Relaxed structures: Fm-3m Ca(110) on P63/mmc BaNiO3(10-10)

5 cells of Ca(110) on 4 of BaNiO3(10-10), with [001] along [1-210]; the film is strained by +1.1% and −3.0% in the plane and −0.3% along its normal. The learned potential PET-MAD placed the film on the substrate, for up to three pairs of terminations. DFT then relaxed up to 6 Å on each side of the interface, with the rest of the substrate held and the rest of the film rigid, and the same atoms of each slab alone.

The interface (Ba40Ca30Ni40O120), relaxed in r2SCAN+rVV10:
230
Lattice="0 5.6156 0 -19.0542 0 0 0 0 48" pbc="T T F"
O -15.48 0.001 6.943
O -10.716 0.001 6.943
O -5.953 0.001 6.943
O -1.189 0.001 6.943
Ba -15.484 2.812 6.951
Ba -10.721 2.812 6.951
Ba -5.957 2.812 6.951
Ba -1.194 2.812 6.951
O -17.86 1.274 7.672
O -13.096 1.274 7.672
O -8.333 1.274 7.672
O -3.569 1.274 7.672
O -17.86 4.341 7.673
O -13.097 4.341 7.673
O -8.333 4.341 7.673
O -3.57 4.341 7.673
Ni -19.045 0.002 8.354
Ni -16.677 0.001 8.355
Ni -14.281 0.002 8.354
Ni -11.913 0.001 8.355
Ni -9.518 0.002 8.354
Ni -7.149 0.001 8.355
Ni -4.755 0.002 8.354
Ni -2.386 0.001 8.355
O -15.478 1.259 9.085
O -10.714 1.259 9.085
O -5.951 1.259 9.085
O -1.187 1.259 9.085
O -15.478 4.358 9.085
O -10.715 4.358 9.085
O -5.951 4.358 9.085
O -1.188 4.358 9.085
O -17.859 0.002 9.822
O -13.095 0.002 9.822
O -8.332 0.002 9.822
O -3.568 0.002 9.822
Ba -17.866 2.808 10.062
Ba -13.103 2.808 10.062
Ba -8.339 2.808 10.062
Ba -3.576 2.808 10.062
Ba -15.482 0 11.658
Ba -10.718 0 11.658
Ba -5.954 0 11.658
Ba -1.191 0 11.658
O -15.482 2.808 11.838
O -10.718 2.808 11.838
O -5.954 2.808 11.838
O -1.191 2.808 11.838
O -17.863 1.559 12.559
O -13.1 1.559 12.559
O -8.336 1.559 12.559
O -3.573 1.559 12.559
O -17.863 4.057 12.559
O -13.1 4.057 12.559
O -8.336 4.057 12.559
O -3.573 4.057 12.559
Ni -16.672 2.808 13.279
Ni -14.291 2.808 13.279
Ni -11.909 2.808 13.279
Ni -9.527 2.808 13.279
Ni -7.145 2.808 13.279
Ni -4.763 2.808 13.279
Ni -2.382 2.808 13.279
Ni 0 2.808 13.279
O -15.482 1.559 14
O -10.718 1.559 14
O -5.954 1.559 14
O -1.191 1.559 14
O -15.482 4.057 14
O -10.718 4.057 14
O -5.954 4.057 14
O -1.191 4.057 14
O -17.863 2.808 14.722
O -13.1 2.808 14.722
O -8.336 2.808 14.722
O -3.573 2.808 14.722
Ba -17.863 0 14.901
Ba -13.1 0 14.901
Ba -8.336 0 14.901
Ba -3.573 0 14.901
Ba -15.482 2.808 16.522
Ba -10.718 2.808 16.522
Ba -5.954 2.808 16.522
Ba -1.191 2.808 16.522
O -15.482 0 16.701
O -10.718 0 16.701
O -5.954 0 16.701
O -1.191 0 16.701
O -17.863 1.249 17.422
O -13.1 1.249 17.422
O -8.336 1.249 17.422
O -3.573 1.249 17.422
O -17.863 4.367 17.422
O -13.1 4.367 17.422
O -8.336 4.367 17.422
O -3.573 4.367 17.422
Ni -16.672 0 18.143
Ni -14.291 0 18.143
Ni -11.909 0 18.143
Ni -9.527 0 18.143
Ni -7.145 0 18.143
Ni -4.763 0 18.143
Ni -2.382 0 18.143
Ni 0 0 18.143
O -15.482 1.249 18.864
O -10.718 1.249 18.864
O -5.954 1.249 18.864
O -1.191 1.249 18.864
O -15.482 4.367 18.864
O -10.718 4.367 18.864
O -5.954 4.367 18.864
O -1.191 4.367 18.864
O -17.863 0 19.585
O -13.1 0 19.585
O -8.336 0 19.585
O -3.573 0 19.585
Ba -17.863 2.808 19.764
Ba -13.1 2.808 19.764
Ba -8.336 2.808 19.764
Ba -3.573 2.808 19.764
Ba -15.482 0 21.385
Ba -10.718 0 21.385
Ba -5.954 0 21.385
Ba -1.191 0 21.385
O -15.482 2.808 21.564
O -10.718 2.808 21.564
O -5.954 2.808 21.564
O -1.191 2.808 21.564
O -17.863 1.559 22.285
O -13.1 1.559 22.285
O -8.336 1.559 22.285
O -3.573 1.559 22.285
O -17.863 4.057 22.285
O -13.1 4.057 22.285
O -8.336 4.057 22.285
O -3.573 4.057 22.285
Ni -16.672 2.808 23.006
Ni -14.291 2.808 23.006
Ni -11.909 2.808 23.006
Ni -9.527 2.808 23.006
Ni -7.145 2.808 23.006
Ni -4.763 2.808 23.006
Ni -2.382 2.808 23.006
Ni 0 2.808 23.006
O -15.482 1.559 23.727
O -10.718 1.559 23.727
O -5.954 1.559 23.727
O -1.191 1.559 23.727
O -15.482 4.057 23.727
O -10.718 4.057 23.727
O -5.954 4.057 23.727
O -1.191 4.057 23.727
O -17.863 2.808 24.448
O -13.1 2.808 24.448
O -8.336 2.808 24.448
O -3.573 2.808 24.448
Ba -17.898 0 24.625
Ba -8.347 0.001 24.569
Ba -13.103 5.607 24.647
Ba -3.467 0.008 24.773
Ba -10.733 2.8 26.146
Ba -15.444 2.8 26.156
Ba -5.867 2.822 26.246
Ba -1.126 2.816 26.236
O -15.266 0.003 26.334
O -10.898 0.004 26.306
O -1.208 0.025 26.299
O -5.622 0.044 26.499
O -8.37 1.236 27.017
O -8.348 4.37 27.015
O -17.79 1.235 27.106
O -17.809 4.359 27.113
O -13.08 1.19 27.24
O -13.087 4.286 27.212
O -3.559 1.281 27.617
O -3.558 4.448 27.586
Ni -9.506 5.612 27.747
Ni -18.983 0.009 27.795
Ni -7.217 0.01 27.752
Ni -16.664 5.607 27.851
Ni -14.271 5.571 27.897
Ni -11.883 5.573 27.889
Ni -2.277 0.046 28.142
Ni -4.838 0.043 28.185
O -15.484 4.325 28.631
O -10.65 4.328 28.591
O -15.505 1.24 28.723
O -10.624 1.247 28.679
O -6.217 1.273 28.727
O -6.165 4.356 28.688
O -0.961 1.257 28.808
O -1.003 4.383 28.787
Ba -17.689 2.835 29.147
Ba -8.422 2.853 29.098
Ba -13.057 2.747 29.252
Ba -3.436 2.899 29.509
O -13.057 5.533 29.595
O -4.233 0.041 30.108
Ca -10.745 5.529 30.51
Ca -15.276 5.523 30.55
Ca -6.58 5.547 30.562
Ca -0.194 5.537 30.608
O -8.685 4.684 31.138
O -17.295 4.626 31.22
Ca -3.508 0.274 32.027
Ca -16.906 3.623 33.033
Ca -8.988 3.715 32.974
Ca -12.941 3.305 33.51
Ca -1.553 3.168 33.68
Ca -5.307 3.171 33.761
Ca -18.676 0.524 35.411
Ca -7.202 0.522 35.426
Ca -14.864 0.56 35.373
Ca -11.011 0.569 35.375
Ca -3.409 0.458 35.65
Ca -16.745 3.344 37.404
Ca -12.934 3.344 37.404
Ca -9.123 3.344 37.404
Ca -5.312 3.344 37.404
Ca -1.502 3.344 37.404
Ca -18.657 0.529 39.33
Ca -14.846 0.529 39.33
Ca -11.036 0.529 39.33
Ca -7.225 0.529 39.33
Ca -3.414 0.529 39.33
Ca -16.756 3.337 41.218
Ca -12.946 3.337 41.218
Ca -9.135 3.337 41.218
Ca -5.324 3.337 41.218
Ca -1.513 3.337 41.218

The strained slab of Fm-3m Ca(110) alone (Ca30), relaxed in r2SCAN+rVV10:
30
Lattice="0 5.6156 0 -19.0542 0 0 0 0 23.04" pbc="T T F"
Ca -18.629 0.444 6.731
Ca -11.009 0.446 6.737
Ca -7.194 0.447 6.734
Ca -3.383 0.441 6.735
Ca -14.818 0.451 6.735
Ca -16.717 3.257 8.612
Ca -12.906 3.252 8.614
Ca -9.095 3.256 8.613
Ca -5.284 3.254 8.613
Ca -1.473 3.254 8.613
Ca -18.615 0.453 10.526
Ca -14.804 0.452 10.527
Ca -10.993 0.452 10.526
Ca -7.183 0.453 10.526
Ca -3.372 0.452 10.526
Ca -16.709 3.262 12.495
Ca -12.899 3.262 12.495
Ca -9.088 3.262 12.495
Ca -5.277 3.262 12.495
Ca -1.466 3.262 12.495
Ca -18.622 0.447 14.421
Ca -14.811 0.447 14.421
Ca -11 0.447 14.421
Ca -7.189 0.447 14.421
Ca -3.379 0.447 14.421
Ca -16.721 3.255 16.309
Ca -12.91 3.255 16.309
Ca -9.1 3.255 16.309
Ca -5.289 3.255 16.309
Ca -1.478 3.255 16.309
